Relaxed structures from a DFT study of the etch step *AlCl + *Cl → AlCl2(g) (the Al is an adatom, and takes Cl from the terrace) on Al(111) with 5.4 Cl per nm² on its terrace

They can include metastable forms and reference structures, such as a clean host or a free molecule. Learned potentials proposed many of the starting structures, and made any amorphous part.

A slab (Al65Cl7), relaxed in r2SCAN+rVV10 with the first 32 atoms held:
72
Lattice="11.281 0 0 -5.6405 9.7696 0 0 0 22.5" pbc="T T F"
Al 0 1.628 6
Al 2.82 1.628 6
Al 5.641 1.628 6
Al 8.461 1.628 6
Al -1.41 4.071 6
Al 1.41 4.071 6
Al 4.23 4.071 6
Al 7.051 4.071 6
Al -2.82 6.513 6
Al 0 6.513 6
Al 2.82 6.513 6
Al 5.641 6.513 6
Al -4.23 8.956 6
Al -1.41 8.956 6
Al 1.41 8.956 6
Al 4.23 8.956 6
Al 1.41 0.814 8.303
Al 4.23 0.814 8.303
Al 7.051 0.814 8.303
Al 9.871 0.814 8.303
Al 0 3.257 8.303
Al 2.82 3.257 8.303
Al 5.64 3.257 8.303
Al 8.461 3.257 8.303
Al -1.41 5.699 8.303
Al 1.41 5.699 8.303
Al 4.23 5.699 8.303
Al 7.051 5.699 8.303
Al -2.82 8.141 8.303
Al 0 8.141 8.303
Al 2.82 8.141 8.303
Al 5.641 8.141 8.303
Al 1.397 7.367 10.55
Al 2.806 0.03 10.567
Al 1.438 2.432 10.594
Al 4.202 2.442 10.551
Al 7.086 2.448 10.609
Al 9.858 2.427 10.563
Al -2.818 4.88 10.572
Al 0.013 4.89 10.593
Al 2.84 4.887 10.564
Al 5.625 4.877 10.641
Al -1.434 7.308 10.558
Al 4.252 7.337 10.59
Al 7.056 7.293 10.56
Al 0.03 9.749 10.561
Al 2.82 9.747 10.627
Al 5.602 9.74 10.598
Al 5.576 1.626 12.741
Al -0.002 1.622 12.822
Al -1.314 4.076 12.799
Al 0.024 6.56 12.795
Al 2.767 6.602 12.754
Al -4.236 8.929 12.802
Al -1.455 8.948 12.77
Al 8.459 1.607 12.945
Al 7.11 4.04 12.907
Al 1.454 4.097 12.851
Al 5.66 6.467 12.94
Al 4.217 4.04 12.955
Al -2.837 6.496 13.06
Al 2.781 1.625 13.216
Al 4.231 8.944 13.191
Al 1.363 9.007 13.179
Cl 7.741 2.85 14.922
Cl 4.774 5.223 14.926
Al -0.726 5.428 15.033
Cl 0.914 8.961 15.317
Cl 4.606 8.988 15.337
Cl 2.885 1.585 15.38
Cl -2.638 6.491 15.529
Cl 0.273 4.76 16.737

A slab (Al65Cl7), relaxed in r2SCAN+rVV10 with the first 32 atoms held:
72
Lattice="11.281 0 0 -5.6405 9.7696 0 0 0 22.5" pbc="T T F"
Al 0 1.628 6
Al 2.82 1.628 6
Al 5.641 1.628 6
Al 8.461 1.628 6
Al -1.41 4.071 6
Al 1.41 4.071 6
Al 4.23 4.071 6
Al 7.051 4.071 6
Al -2.82 6.513 6
Al 0 6.513 6
Al 2.82 6.513 6
Al 5.641 6.513 6
Al -4.23 8.956 6
Al -1.41 8.956 6
Al 1.41 8.956 6
Al 4.23 8.956 6
Al 1.41 0.814 8.303
Al 4.23 0.814 8.303
Al 7.051 0.814 8.303
Al 9.871 0.814 8.303
Al 0 3.257 8.303
Al 2.82 3.257 8.303
Al 5.64 3.257 8.303
Al 8.461 3.257 8.303
Al -1.41 5.699 8.303
Al 1.41 5.699 8.303
Al 4.23 5.699 8.303
Al 7.051 5.699 8.303
Al -2.82 8.141 8.303
Al 0 8.141 8.303
Al 2.82 8.141 8.303
Al 5.641 8.141 8.303
Al 1.397 7.367 10.55
Al 2.807 0.03 10.567
Al 1.438 2.432 10.594
Al 4.202 2.441 10.551
Al 7.086 2.448 10.609
Al 9.858 2.427 10.563
Al -2.818 4.88 10.572
Al 0.012 4.89 10.594
Al 2.84 4.887 10.564
Al 5.625 4.877 10.641
Al -1.433 7.308 10.558
Al 4.253 7.336 10.589
Al 7.056 7.293 10.56
Al 0.03 9.75 10.562
Al 2.82 9.747 10.627
Al 5.602 9.74 10.598
Al 5.576 1.625 12.741
Al -0.003 1.623 12.822
Al -1.316 4.077 12.798
Al 0.024 6.561 12.796
Al 2.768 6.602 12.754
Al -4.235 8.93 12.803
Al -1.454 8.949 12.77
Al 8.459 1.608 12.945
Al 7.11 4.04 12.907
Al 1.451 4.098 12.852
Al 5.661 6.467 12.939
Al 4.216 4.039 12.954
Al -2.837 6.497 13.061
Al 2.781 1.625 13.216
Al 4.232 8.944 13.19
Al 1.364 9.007 13.177
Cl 7.742 2.85 14.923
Cl 4.774 5.221 14.925
Al -0.726 5.425 15.033
Cl 0.917 8.952 15.316
Cl 4.609 8.985 15.335
Cl 2.885 1.586 15.38
Cl -2.638 6.488 15.529
Cl 0.274 4.761 16.737

A slab (Al65Cl7), relaxed in r2SCAN+rVV10 with the first 32 atoms held:
72
Lattice="11.281 0 0 -5.6405 9.7696 0 0 0 22.5" pbc="T T F"
Al 0 1.628 6
Al 2.82 1.628 6
Al 5.641 1.628 6
Al 8.461 1.628 6
Al -1.41 4.071 6
Al 1.41 4.071 6
Al 4.23 4.071 6
Al 7.051 4.071 6
Al -2.82 6.513 6
Al 0 6.513 6
Al 2.82 6.513 6
Al 5.641 6.513 6
Al -4.23 8.956 6
Al -1.41 8.956 6
Al 1.41 8.956 6
Al 4.23 8.956 6
Al 1.41 0.814 8.303
Al 4.23 0.814 8.303
Al 7.051 0.814 8.303
Al 9.871 0.814 8.303
Al 0 3.257 8.303
Al 2.82 3.257 8.303
Al 5.64 3.257 8.303
Al 8.461 3.257 8.303
Al -1.41 5.699 8.303
Al 1.41 5.699 8.303
Al 4.23 5.699 8.303
Al 7.051 5.699 8.303
Al -2.82 8.141 8.303
Al 0 8.141 8.303
Al 2.82 8.141 8.303
Al 5.641 8.141 8.303
Al 2.841 0.032 10.519
Al 9.881 2.406 10.537
Al 5.668 0.024 10.553
Al 11.263 0.022 10.601
Al 1.389 2.418 10.608
Al 4.211 2.438 10.642
Al 7.024 2.481 10.582
Al -0.014 4.897 10.565
Al 2.801 4.898 10.612
Al 5.657 4.904 10.588
Al 8.424 4.891 10.597
Al -1.413 7.278 10.596
Al 4.267 7.347 10.635
Al 7.043 7.326 10.561
Al 1.386 7.351 10.582
Al 2.797 9.74 10.578
Al -1.437 3.953 12.73
Al -1.357 8.939 12.685
Al -4.106 9.017 12.748
Al 8.44 1.58 12.793
Al 1.327 4.027 12.843
Al 4.259 4.16 12.818
Al 2.763 6.563 12.801
Al 5.642 1.654 12.917
Al -2.82 6.522 12.941
Al 4.23 8.942 12.927
Al 2.83 1.675 13.015
Al -0.004 6.488 12.974
Al 5.71 6.544 12.996
Al 0.009 1.568 13.191
Al 7.066 4.083 13.182
Al 1.382 8.96 13.194
Al 2.73 4.905 14.876
Cl -1.389 6.381 14.912
Cl 5.193 7.712 14.946
Cl 4.096 1.444 14.956
Cl 0.023 1.679 15.363
Cl 6.993 3.977 15.353
Cl 1.468 8.915 15.367
Cl 2.774 4.929 16.953

A slab (Al64Cl5), relaxed in r2SCAN+rVV10 with the first 32 atoms held:
69
Lattice="11.281 0 0 -5.6405 9.7696 0 0 0 22.5" pbc="T T F"
Al 0 1.628 6
Al 2.82 1.628 6
Al 5.641 1.628 6
Al 8.461 1.628 6
Al -1.41 4.071 6
Al 1.41 4.071 6
Al 4.23 4.071 6
Al 7.051 4.071 6
Al -2.82 6.513 6
Al 0 6.513 6
Al 2.82 6.513 6
Al 5.641 6.513 6
Al -4.23 8.956 6
Al -1.41 8.956 6
Al 1.41 8.956 6
Al 4.23 8.956 6
Al 1.41 0.814 8.303
Al 4.23 0.814 8.303
Al 7.051 0.814 8.303
Al 9.871 0.814 8.303
Al 0 3.257 8.303
Al 2.82 3.257 8.303
Al 5.64 3.257 8.303
Al 8.461 3.257 8.303
Al -1.41 5.699 8.303
Al 1.41 5.699 8.303
Al 4.23 5.699 8.303
Al 7.051 5.699 8.303
Al -2.82 8.141 8.303
Al 0 8.141 8.303
Al 2.82 8.141 8.303
Al 5.641 8.141 8.303
Al 2.835 0.012 10.513
Al 9.887 2.4 10.548
Al 4.23 2.463 10.542
Al 2.807 4.897 10.55
Al 11.265 0.011 10.604
Al 1.37 2.424 10.585
Al 7.055 2.482 10.578
Al -0.02 4.9 10.555
Al 5.669 4.893 10.589
Al 8.432 4.893 10.604
Al -1.417 7.294 10.625
Al 4.264 7.337 10.637
Al 7.039 7.323 10.561
Al 1.388 7.351 10.57
Al 2.805 9.734 10.578
Al 0.036 9.765 10.554
Al -1.413 3.961 12.739
Al 8.466 1.576 12.799
Al 2.848 1.674 12.819
Al 5.654 1.654 12.794
Al 1.382 4.069 12.815
Al 4.216 4.102 12.825
Al 2.752 6.484 12.795
Al -4.113 9.01 12.757
Al -1.368 9.021 12.761
Al -2.84 6.54 12.947
Al -0.016 6.515 12.948
Al 4.227 8.921 12.938
Al 5.659 6.492 12.977
Al 0.038 1.585 13.179
Al 7.069 4.065 13.177
Al 1.402 8.949 13.199
Cl -1.409 6.383 14.901
Cl 5.101 7.698 14.919
Cl -0.021 1.662 15.351
Cl 6.983 3.995 15.351
Cl 1.435 8.947 15.374

A slab (Al64Cl5), relaxed in r2SCAN+rVV10 with the first 32 atoms held:
69
Lattice="11.281 0 0 -5.6405 9.7696 0 0 0 22.5" pbc="T T F"
Al 0 1.628 6
Al 2.82 1.628 6
Al 5.641 1.628 6
Al 8.461 1.628 6
Al -1.41 4.071 6
Al 1.41 4.071 6
Al 4.23 4.071 6
Al 7.051 4.071 6
Al -2.82 6.513 6
Al 0 6.513 6
Al 2.82 6.513 6
Al 5.641 6.513 6
Al -4.23 8.956 6
Al -1.41 8.956 6
Al 1.41 8.956 6
Al 4.23 8.956 6
Al 1.41 0.814 8.303
Al 4.23 0.814 8.303
Al 7.051 0.814 8.303
Al 9.871 0.814 8.303
Al 0 3.257 8.303
Al 2.82 3.257 8.303
Al 5.64 3.257 8.303
Al 8.461 3.257 8.303
Al -1.41 5.699 8.303
Al 1.41 5.699 8.303
Al 4.23 5.699 8.303
Al 7.051 5.699 8.303
Al -2.82 8.141 8.303
Al 0 8.141 8.303
Al 2.82 8.141 8.303
Al 5.641 8.141 8.303
Al 7.071 2.421 10.546
Al 4.216 2.471 10.526
Al 8.47 4.858 10.529
Al 0.032 0.016 10.585
Al 8.437 0.009 10.641
Al -1.384 2.402 10.591
Al 1.385 2.438 10.573
Al 0.007 4.925 10.581
Al 2.845 4.897 10.551
Al 5.622 4.903 10.641
Al -4.221 7.332 10.573
Al -1.384 7.336 10.618
Al 1.373 7.346 10.564
Al 4.264 7.325 10.556
Al -2.809 9.733 10.639
Al 0.007 9.764 10.557
Al 2.765 6.588 12.746
Al 2.799 1.707 12.786
Al 5.547 1.694 12.761
Al -1.393 4.026 12.817
Al 7.085 3.988 12.794
Al 1.421 4.112 12.807
Al -2.824 6.384 12.774
Al 4.301 8.915 12.806
Al 8.475 1.594 12.96
Al 4.222 4.114 12.98
Al 5.685 6.498 12.982
Al -4.209 8.948 12.975
Al -1.395 8.995 12.965
Al 1.372 8.976 12.975
Al 0.025 1.616 13.211
Al -0.037 6.518 13.19
Cl 7.619 0.431 14.949
Cl -2.799 8.856 14.937
Cl 4.842 5.36 14.977
Cl -0.012 1.666 15.391
Cl 0.097 6.471 15.366

A slab (Al64Cl5), relaxed in r2SCAN+rVV10 with the first 32 atoms held:
69
Lattice="11.281 0 0 -5.6405 9.7696 0 0 0 22.5" pbc="T T F"
Al 0 1.628 6
Al 2.82 1.628 6
Al 5.641 1.628 6
Al 8.461 1.628 6
Al -1.41 4.071 6
Al 1.41 4.071 6
Al 4.23 4.071 6
Al 7.051 4.071 6
Al -2.82 6.513 6
Al 0 6.513 6
Al 2.82 6.513 6
Al 5.641 6.513 6
Al -4.23 8.956 6
Al -1.41 8.956 6
Al 1.41 8.956 6
Al 4.23 8.956 6
Al 1.41 0.814 8.303
Al 4.23 0.814 8.303
Al 7.051 0.814 8.303
Al 9.871 0.814 8.303
Al 0 3.257 8.303
Al 2.82 3.257 8.303
Al 5.64 3.257 8.303
Al 8.461 3.257 8.303
Al -1.41 5.699 8.303
Al 1.41 5.699 8.303
Al 4.23 5.699 8.303
Al 7.051 5.699 8.303
Al -2.82 8.141 8.303
Al 0 8.141 8.303
Al 2.82 8.141 8.303
Al 5.641 8.141 8.303
Al 9.874 2.432 10.536
Al 0.027 4.859 10.542
Al -1.423 7.3 10.522
Al 4.201 7.342 10.531
Al 2.81 0.002 10.618
Al 5.643 0.009 10.575
Al 4.247 2.405 10.65
Al 7.036 2.446 10.572
Al 1.448 2.464 10.575
Al 2.795 4.895 10.582
Al 5.647 4.89 10.562
Al 8.415 4.892 10.644
Al -4.211 7.347 10.598
Al 1.429 7.354 10.627
Al -5.591 9.765 10.563
Al 2.794 9.767 10.573
Al 4.277 9.036 12.745
Al 0.049 1.639 12.804
Al -1.367 3.998 12.768
Al 4.238 4.149 12.808
Al -0.042 6.426 12.772
Al 5.551 6.59 12.756
Al -1.403 8.812 12.777
Al 2.853 1.645 12.946
Al 8.454 1.63 12.869
Al 2.771 6.542 12.95
Al 5.683 1.64 13.024
Al 7.03 4.043 12.988
Al -2.832 6.461 12.964
Al 1.376 8.977 12.973
Al 1.434 4.075 13.221
Al -4.195 8.94 13.167
Cl 2.178 7.878 14.946
Cl 4.342 1.485 14.954
Cl 7.669 5.257 14.954
Cl -4.314 8.98 15.343
Cl 1.409 4.054 15.4

A slab (Al64Cl5), relaxed in r2SCAN+rVV10 with the first 32 atoms held:
69
Lattice="11.281 0 0 -5.6405 9.7696 0 0 0 22.5" pbc="T T F"
Al 0 1.628 6
Al 2.82 1.628 6
Al 5.641 1.628 6
Al 8.461 1.628 6
Al -1.41 4.071 6
Al 1.41 4.071 6
Al 4.23 4.071 6
Al 7.051 4.071 6
Al -2.82 6.513 6
Al 0 6.513 6
Al 2.82 6.513 6
Al 5.641 6.513 6
Al -4.23 8.956 6
Al -1.41 8.956 6
Al 1.41 8.956 6
Al 4.23 8.956 6
Al 1.41 0.814 8.303
Al 4.23 0.814 8.303
Al 7.051 0.814 8.303
Al 9.871 0.814 8.303
Al 0 3.257 8.303
Al 2.82 3.257 8.303
Al 5.64 3.257 8.303
Al 8.461 3.257 8.303
Al -1.41 5.699 8.303
Al 1.41 5.699 8.303
Al 4.23 5.699 8.303
Al 7.051 5.699 8.303
Al -2.82 8.141 8.303
Al 0 8.141 8.303
Al 2.82 8.141 8.303
Al 5.641 8.141 8.303
Al 1.388 2.419 10.543
Al -0.019 4.864 10.528
Al -4.203 7.329 10.528
Al 1.421 7.304 10.547
Al 5.612 0.011 10.598
Al 11.232 0.006 10.569
Al 4.256 2.433 10.601
Al 7.012 2.414 10.575
Al -1.403 2.455 10.622
Al -2.81 4.892 10.573
Al 2.874 4.894 10.606
Al 5.632 4.882 10.572
Al 4.219 7.339 10.608
Al 2.83 9.739 10.564
Al -2.814 9.756 10.564
Al -1.438 7.336 10.652
Al 1.431 4.054 12.7
Al -4.287 9.03 12.749
Al 2.798 1.626 12.844
Al 8.398 1.584 12.773
Al 0.054 6.436 12.803
Al 5.759 6.572 12.76
Al 1.394 8.882 12.833
Al 7.054 4.08 12.851
Al -0.034 1.644 12.951
Al -1.428 4.08 12.988
Al 4.26 4.057 12.965
Al -2.772 6.491 13.001
Al 2.832 6.499 12.95
Al -1.413 8.948 12.968
Al 5.618 1.619 13.211
Al 4.198 8.944 13.165
Cl 3.646 5.279 14.929
Cl -0.644 2.938 14.959
Cl -2.211 7.807 14.968
Cl 4.363 8.973 15.339
Cl 5.654 1.559 15.392

A slab (Al64Cl5), relaxed in r2SCAN+rVV10 with the first 32 atoms held:
69
Lattice="11.281 0 0 -5.6405 9.7696 0 0 0 22.5" pbc="T T F"
Al 0 1.628 6
Al 2.82 1.628 6
Al 5.641 1.628 6
Al 8.461 1.628 6
Al -1.41 4.071 6
Al 1.41 4.071 6
Al 4.23 4.071 6
Al 7.051 4.071 6
Al -2.82 6.513 6
Al 0 6.513 6
Al 2.82 6.513 6
Al 5.641 6.513 6
Al -4.23 8.956 6
Al -1.41 8.956 6
Al 1.41 8.956 6
Al 4.23 8.956 6
Al 1.41 0.814 8.303
Al 4.23 0.814 8.303
Al 7.051 0.814 8.303
Al 9.871 0.814 8.303
Al 0 3.257 8.303
Al 2.82 3.257 8.303
Al 5.64 3.257 8.303
Al 8.461 3.257 8.303
Al -1.41 5.699 8.303
Al 1.41 5.699 8.303
Al 4.23 5.699 8.303
Al 7.051 5.699 8.303
Al -2.82 8.141 8.303
Al 0 8.141 8.303
Al 2.82 8.141 8.303
Al 5.641 8.141 8.303
Al 8.462 0.005 10.512
Al 1.405 2.41 10.538
Al 4.26 2.452 10.534
Al 2.795 4.909 10.549
Al 4.216 7.311 10.549
Al 0.036 0.004 10.64
Al 5.605 0.011 10.572
Al -1.382 2.465 10.571
Al 7.031 2.468 10.627
Al -2.803 4.861 10.613
Al -0.032 4.892 10.604
Al 5.661 4.882 10.574
Al -4.229 7.329 10.575
Al 1.405 7.293 10.623
Al -1.401 7.353 10.594
Al -2.813 9.74 10.605
Al 8.525 1.601 12.769
Al 2.933 1.659 12.754
Al 1.388 3.96 12.756
Al 4.161 4.148 12.758
Al 4.174 8.905 12.781
Al 1.405 9.02 12.764
Al -2.839 6.523 12.87
Al -0.012 6.526 12.934
Al 5.614 6.513 12.884
Al 0.003 1.593 12.959
Al 5.673 1.653 12.96
Al 7.045 4.091 12.968
Al 2.814 6.532 12.985
Al -4.242 8.923 12.97
Al -1.395 4.056 13.186
Al -1.404 8.98 13.194
Cl 0.767 0.48 14.941
Cl 6.229 2.883 14.946
Cl 1.52 6.388 14.939
Cl -1.444 4.01 15.367
Cl -1.295 8.973 15.372

A slab (Al64Cl5), relaxed in r2SCAN+rVV10 with the first 32 atoms held:
69
Lattice="11.281 0 0 -5.6405 9.7696 0 0 0 22.5" pbc="T T F"
Al 0 1.628 6
Al 2.82 1.628 6
Al 5.641 1.628 6
Al 8.461 1.628 6
Al -1.41 4.071 6
Al 1.41 4.071 6
Al 4.23 4.071 6
Al 7.051 4.071 6
Al -2.82 6.513 6
Al 0 6.513 6
Al 2.82 6.513 6
Al 5.641 6.513 6
Al -4.23 8.956 6
Al -1.41 8.956 6
Al 1.41 8.956 6
Al 4.23 8.956 6
Al 1.41 0.814 8.303
Al 4.23 0.814 8.303
Al 7.051 0.814 8.303
Al 9.871 0.814 8.303
Al 0 3.257 8.303
Al 2.82 3.257 8.303
Al 5.64 3.257 8.303
Al 8.461 3.257 8.303
Al -1.41 5.699 8.303
Al 1.41 5.699 8.303
Al 4.23 5.699 8.303
Al 7.051 5.699 8.303
Al -2.82 8.141 8.303
Al 0 8.141 8.303
Al 2.82 8.141 8.303
Al 5.641 8.141 8.303
Al 1.435 2.441 10.544
Al 7.07 2.411 10.524
Al -0.026 4.907 10.549
Al 5.604 4.9 10.538
Al 2.845 0.006 10.553
Al 8.517 0.006 10.557
Al -1.424 2.469 10.628
Al -2.822 4.889 10.558
Al 2.83 4.876 10.584
Al 1.395 7.312 10.562
Al 7.05 7.282 10.616
Al 4.243 7.352 10.617
Al -0.003 9.745 10.558
Al 5.633 9.753 10.565
Al 4.206 2.458 10.654
Al -1.4 7.332 10.665
Al 6.948 3.995 12.681
Al 0.074 1.629 12.784
Al 5.695 1.552 12.801
Al 1.318 4.12 12.782
Al -4.193 8.984 12.797
Al 1.508 8.971 12.755
Al 8.512 1.625 12.942
Al -2.879 6.464 12.931
Al 2.792 6.5 12.867
Al 2.863 1.62 13
Al -1.446 4.104 12.971
Al 4.202 4.074 12.989
Al -0.038 6.517 13.018
Al 5.604 6.504 12.966
Al -1.417 8.962 12.993
Al 4.294 8.966 13.214
Cl 9.085 2.946 14.943
Cl 7.071 6.354 14.941
Cl 3.461 2.925 15.001
Cl -0.641 7.785 15.007
Cl 4.218 8.948 15.398

A slab (Al65Cl7), relaxed in r2SCAN+rVV10 with the first 32 atoms held:
72
Lattice="11.281 0 0 -5.6405 9.7696 0 0 0 22.5" pbc="T T F"
Al 0 1.628 6
Al 2.82 1.628 6
Al 5.641 1.628 6
Al 8.461 1.628 6
Al -1.41 4.071 6
Al 1.41 4.071 6
Al 4.23 4.071 6
Al 7.051 4.071 6
Al -2.82 6.513 6
Al 0 6.513 6
Al 2.82 6.513 6
Al 5.641 6.513 6
Al -4.23 8.956 6
Al -1.41 8.956 6
Al 1.41 8.956 6
Al 4.23 8.956 6
Al 1.41 0.814 8.303
Al 4.23 0.814 8.303
Al 7.051 0.814 8.303
Al 9.871 0.814 8.303
Al 0 3.257 8.303
Al 2.82 3.257 8.303
Al 5.64 3.257 8.303
Al 8.461 3.257 8.303
Al -1.41 5.699 8.303
Al 1.41 5.699 8.303
Al 4.23 5.699 8.303
Al 7.051 5.699 8.303
Al -2.82 8.141 8.303
Al 0 8.141 8.303
Al 2.82 8.141 8.303
Al 5.641 8.141 8.303
Al 1.424 2.436 10.541
Al 7.076 2.446 10.527
Al 5.624 9.752 10.526
Al 2.867 0.03 10.588
Al 9.84 2.446 10.645
Al 4.219 2.46 10.614
Al -2.8 4.899 10.598
Al -0.014 4.871 10.563
Al 2.822 4.875 10.594
Al 5.59 4.892 10.555
Al -1.453 7.32 10.601
Al 1.392 7.329 10.626
Al 4.237 7.343 10.632
Al 7.046 7.284 10.561
Al 0.007 9.746 10.585
Al 2.809 9.761 10.574
Al 6.993 4.149 12.732
Al -4.198 8.951 12.679
Al 0.058 1.565 12.778
Al 5.762 1.685 12.752
Al 2.782 6.483 12.834
Al 1.394 4.009 12.855
Al -0.095 6.488 12.853
Al 5.603 6.531 12.925
Al -1.396 8.963 12.934
Al 2.828 1.642 12.954
Al 8.515 1.605 12.98
Al -1.384 4.054 12.971
Al 4.233 8.985 12.976
Al 1.417 8.981 13.054
Al 4.204 4.072 13.17
Al -2.873 6.517 13.167
Cl 3.587 0.466 14.903
Cl 9.041 2.89 14.94
Cl 5.019 7.93 14.94
Al 1.292 6.663 15.064
Cl 4.498 4.081 15.328
Cl -2.77 6.584 15.344
Cl 1.397 8.836 15.577
Cl 1.199 5.447 16.759

A slab (Al65Cl7), relaxed in r2SCAN+rVV10 with the first 32 atoms held:
72
Lattice="11.281 0 0 -5.6405 9.7696 0 0 0 22.5" pbc="T T F"
Al 0 1.628 6
Al 2.82 1.628 6
Al 5.641 1.628 6
Al 8.461 1.628 6
Al -1.41 4.071 6
Al 1.41 4.071 6
Al 4.23 4.071 6
Al 7.051 4.071 6
Al -2.82 6.513 6
Al 0 6.513 6
Al 2.82 6.513 6
Al 5.641 6.513 6
Al -4.23 8.956 6
Al -1.41 8.956 6
Al 1.41 8.956 6
Al 4.23 8.956 6
Al 1.41 0.814 8.303
Al 4.23 0.814 8.303
Al 7.051 0.814 8.303
Al 9.871 0.814 8.303
Al 0 3.257 8.303
Al 2.82 3.257 8.303
Al 5.64 3.257 8.303
Al 8.461 3.257 8.303
Al -1.41 5.699 8.303
Al 1.41 5.699 8.303
Al 4.23 5.699 8.303
Al 7.051 5.699 8.303
Al -2.82 8.141 8.303
Al 0 8.141 8.303
Al 2.82 8.141 8.303
Al 5.641 8.141 8.303
Al 2.838 0.011 10.548
Al 8.49 0.002 10.527
Al 7.001 2.436 10.547
Al -2.797 4.86 10.541
Al 7.026 7.306 10.543
Al 5.629 0.017 10.591
Al 11.253 0.006 10.611
Al 1.425 2.426 10.582
Al 4.223 2.422 10.648
Al -1.387 2.463 10.584
Al -0.033 4.879 10.601
Al 2.81 4.864 10.632
Al 5.621 4.91 10.581
Al -1.373 7.347 10.623
Al 1.401 7.311 10.569
Al 4.25 7.316 10.588
Al 8.412 1.694 12.707
Al -2.844 6.474 12.733
Al 1.503 8.999 12.73
Al 7.031 4.083 12.762
Al -4.187 8.907 12.753
Al 0.008 1.625 12.916
Al 1.336 4.089 12.862
Al 4.228 4.089 12.899
Al 2.818 6.526 12.876
Al 4.26 8.93 12.94
Al 0.004 6.517 12.971
Al -1.395 8.957 12.959
Al 2.799 1.551 13.067
Al 5.634 1.616 13.142
Al -1.46 4.071 13.184
Al 5.648 6.521 13.206
Cl 10.382 0.456 14.875
Cl -0.63 7.763 14.923
Al 2.731 3.874 15.094
Cl 6.118 1.671 15.274
Cl -1.444 4.098 15.355
Cl 5.899 6.561 15.362
Cl 2.58 1.693 15.55
Cl 2.618 5.05 16.812

A slab (Al65Cl7), relaxed in r2SCAN+rVV10 with the first 32 atoms held:
72
Lattice="11.281 0 0 -5.6405 9.7696 0 0 0 22.5" pbc="T T F"
Al 0 1.628 6
Al 2.82 1.628 6
Al 5.641 1.628 6
Al 8.461 1.628 6
Al -1.41 4.071 6
Al 1.41 4.071 6
Al 4.23 4.071 6
Al 7.051 4.071 6
Al -2.82 6.513 6
Al 0 6.513 6
Al 2.82 6.513 6
Al 5.641 6.513 6
Al -4.23 8.956 6
Al -1.41 8.956 6
Al 1.41 8.956 6
Al 4.23 8.956 6
Al 1.41 0.814 8.303
Al 4.23 0.814 8.303
Al 7.051 0.814 8.303
Al 9.871 0.814 8.303
Al 0 3.257 8.303
Al 2.82 3.257 8.303
Al 5.64 3.257 8.303
Al 8.461 3.257 8.303
Al -1.41 5.699 8.303
Al 1.41 5.699 8.303
Al 4.23 5.699 8.303
Al 7.051 5.699 8.303
Al -2.82 8.141 8.303
Al 0 8.141 8.303
Al 2.82 8.141 8.303
Al 5.641 8.141 8.303
Al -1.377 2.413 10.527
Al -2.829 4.904 10.543
Al 2.802 9.74 10.532
Al 0.016 0.027 10.574
Al 2.838 0.031 10.55
Al 5.677 0.01 10.555
Al 1.413 2.426 10.635
Al 4.225 2.453 10.606
Al 7.023 2.482 10.613
Al -0.007 4.903 10.558
Al 2.794 4.883 10.604
Al 5.657 4.909 10.614
Al -1.414 7.298 10.628
Al 1.393 7.348 10.589
Al 4.259 7.301 10.566
Al 7.041 7.309 10.601
Al 8.495 1.561 12.713
Al -1.438 3.976 12.712
Al 4.183 4.163 12.809
Al 2.785 6.529 12.841
Al 4.239 8.915 12.76
Al -4.183 8.976 12.811
Al -1.363 9.027 12.761
Al 5.693 1.659 12.923
Al 1.307 4.093 12.869
Al 7.102 4.104 12.951
Al -2.814 6.526 12.969
Al -0.016 6.536 12.965
Al 2.857 1.629 13.055
Al 0.013 1.593 13.16
Al 5.656 6.535 13.201
Al 1.418 8.97 13.187
Cl 6.472 2.931 14.912
Cl -1.419 6.383 14.928
Al 2.752 3.921 15.059
Cl -0.476 1.587 15.29
Cl 5.796 6.684 15.365
Cl 1.435 8.962 15.358
Cl 3.046 1.748 15.516
Cl 2.579 5.061 16.793
